Relaxed crystal structures

Ta2NbOs2 (I4/mmm), relaxed in r2SCAN:
{"group": "I4/mmm", "cell": {"a": 3.103, "c": 17.1}, "sites": [["Nb", "2a", 0, 0, 0], ["Ta", "4e", 0, 0, 0.1958], ["Os", "4e", 0, 0, 0.3956]]}

Ta3NbRe4 (I4/mmm), relaxed in r2SCAN:
{"group": "I4/mmm", "cell": {"a": 4.509, "c": 12.752}, "sites": [["Nb", "2a", 0, 0, 0], ["Ta", "2b", 0, 0, 0.5], ["Ta", "4e", 0, 0, 0.2502], ["Re", "8g", 0, 0.5, 0.1251]]}

Ta2NbW2Re4 (I4/mmm), relaxed in r2SCAN:
{"group": "I4/mmm", "cell": {"a": 3.172, "c": 28.62}, "sites": [["Nb", "2a", 0, 0, 0], ["Re", "4e", 0, 0, 0.4436], ["Ta", "4e", 0, 0, 0.1109], ["Re", "4e", 0, 0, 0.3315], ["W", "4e", 0, 0, 0.2217]]}

Ta2NbW4Re2 (I4/mmm), relaxed in r2SCAN:
{"group": "I4/mmm", "cell": {"a": 3.189, "c": 28.769}, "sites": [["Nb", "2a", 0, 0, 0], ["Re", "4e", 0, 0, 0.4443], ["Ta", "4e", 0, 0, 0.1105], ["W", "4e", 0, 0, 0.3313], ["W", "4e", 0, 0, 0.2217]]}

NbV3Re4 (I4/mmm), relaxed in r2SCAN:
{"group": "I4/mmm", "cell": {"a": 4.336, "c": 12.279}, "sites": [["Nb", "2a", 0, 0, 0], ["V", "2b", 0, 0, 0.5], ["V", "4e", 0, 0, 0.2502], ["Re", "8g", 0, 0.5, 0.1282]]}

Nb2Re (I4/mmm), relaxed in r2SCAN:
{"group": "I4/mmm", "cell": {"a": 3.211, "c": 9.781}, "sites": [["Re", "2a", 0, 0, 0], ["Nb", "4e", 0, 0, 0.3388]]}

Ta3NbW2Re4 (I4/mmm), relaxed in r2SCAN:
{"group": "I4/mmm", "cell": {"a": 4.5, "c": 31.859}, "sites": [["Ta", "2a", 0, 0, 0], ["Ta", "2b", 0, 0, 0.5], ["Re", "8g", 0, 0.5, 0.0501], ["Ta", "4e", 0, 0, 0.1], ["Ta", "4e", 0, 0, 0.3998], ["Re", "8g", 0, 0.5, 0.1504], ["Nb", "4e", 0, 0, 0.1995], ["W", "4e", 0, 0, 0.2996], ["W", "4d", 0, 0.5, 0.25]]}

Ta4NbWRe4 (I4/mmm), relaxed in r2SCAN:
{"group": "I4/mmm", "cell": {"a": 4.516, "c": 32.041}, "sites": [["Ta", "2a", 0, 0, 0], ["Ta", "2b", 0, 0, 0.5], ["Re", "8g", 0, 0.5, 0.0497], ["Ta", "4e", 0, 0, 0.0995], ["Ta", "4e", 0, 0, 0.4005], ["Re", "8g", 0, 0.5, 0.1491], ["Nb", "4e", 0, 0, 0.1993], ["Ta", "4e", 0, 0, 0.3012], ["W", "4d", 0, 0.5, 0.25]]}

Ta4NbRe5 (I4/mmm), relaxed in r2SCAN:
{"group": "I4/mmm", "cell": {"a": 4.508, "c": 31.889}, "sites": [["Ta", "2a", 0, 0, 0], ["Ta", "2b", 0, 0, 0.5], ["Re", "8g", 0, 0.5, 0.05], ["Ta", "4e", 0, 0, 0.0999], ["Ta", "4e", 0, 0, 0.4], ["Re", "8g", 0, 0.5, 0.1499], ["Nb", "4e", 0, 0, 0.2], ["Ta", "4e", 0, 0, 0.3001], ["Re", "4d", 0, 0.5, 0.25]]}

Ta4NbRe5 (R-3m), relaxed in r2SCAN:
{"group": "R-3m", "cell": {"a": 4.508, "c": 27.611}, "sites": [["Nb", "3a", 0, 0, 0], ["Ta", "6c", 0, 0, 0.2], ["Ta", "6c", 0, 0, 0.4001], ["Re", "6c", 0, 0, 0.1001], ["Re", "6c", 0, 0, 0.3], ["Re", "3b", 0, 0, 0.5]]}

Ta4NbRe5 (Pm), relaxed in r2SCAN:
{"group": "Pm", "cell": {"a": 9.796, "b": 5.142, "c": 9.801, "beta": 90.02}, "sites": [["Re", "1a", 0, 0, 0], ["Re", "1b", 0.4988, 0.5, 0.5014], ["Re", "1a", 0.7437, 0, 0.0683], ["Re", "1a", 0.2551, 0, 0.9393], ["Re", "1a", 0.0606, 0, 0.743], ["Re", "1a", 0.9326, 0, 0.259], ["Re", "1b", 0.4328, 0.5, 0.2449], ["Re", "1b", 0.5618, 0.5, 0.7562], ["Re", "1b", 0.7597, 0.5, 0.5629], ["Re", "1b", 0.2394, 0.5, 0.437], ["Re", "1a", 0.4659, 0, 0.1365], ["Ta", "1a", 0.5304, 0, 0.881], ["Ta", "1a", 0.1153, 0, 0.4705], ["Re", "1a", 0.8617, 0, 0.5365], ["Re", "1b", 0.3639, 0.5, 0.9646], ["Ta", "1b", 0.6192, 0.5, 0.031], ["Re", "1b", 0.034, 0.5, 0.6269], ["Re", "1b", 0.9682, 0.5, 0.374], ["Nb", "1a", 0.3948, 0, 0.3965], ["Nb", "1a", 0.6025, 0, 0.6038], ["Ta", "1b", 0.1028, 0.5, 0.8968], ["Nb", "1b", 0.8959, 0.5, 0.1061], ["Ta", "2c", 0.1832, 0.2508, 0.1863], ["Ta", "2c", 0.8139, 0.2509, 0.8144], ["Ta", "2c", 0.3113, 0.2498, 0.6872], ["Ta", "2c", 0.6836, 0.2498, 0.3177]]}
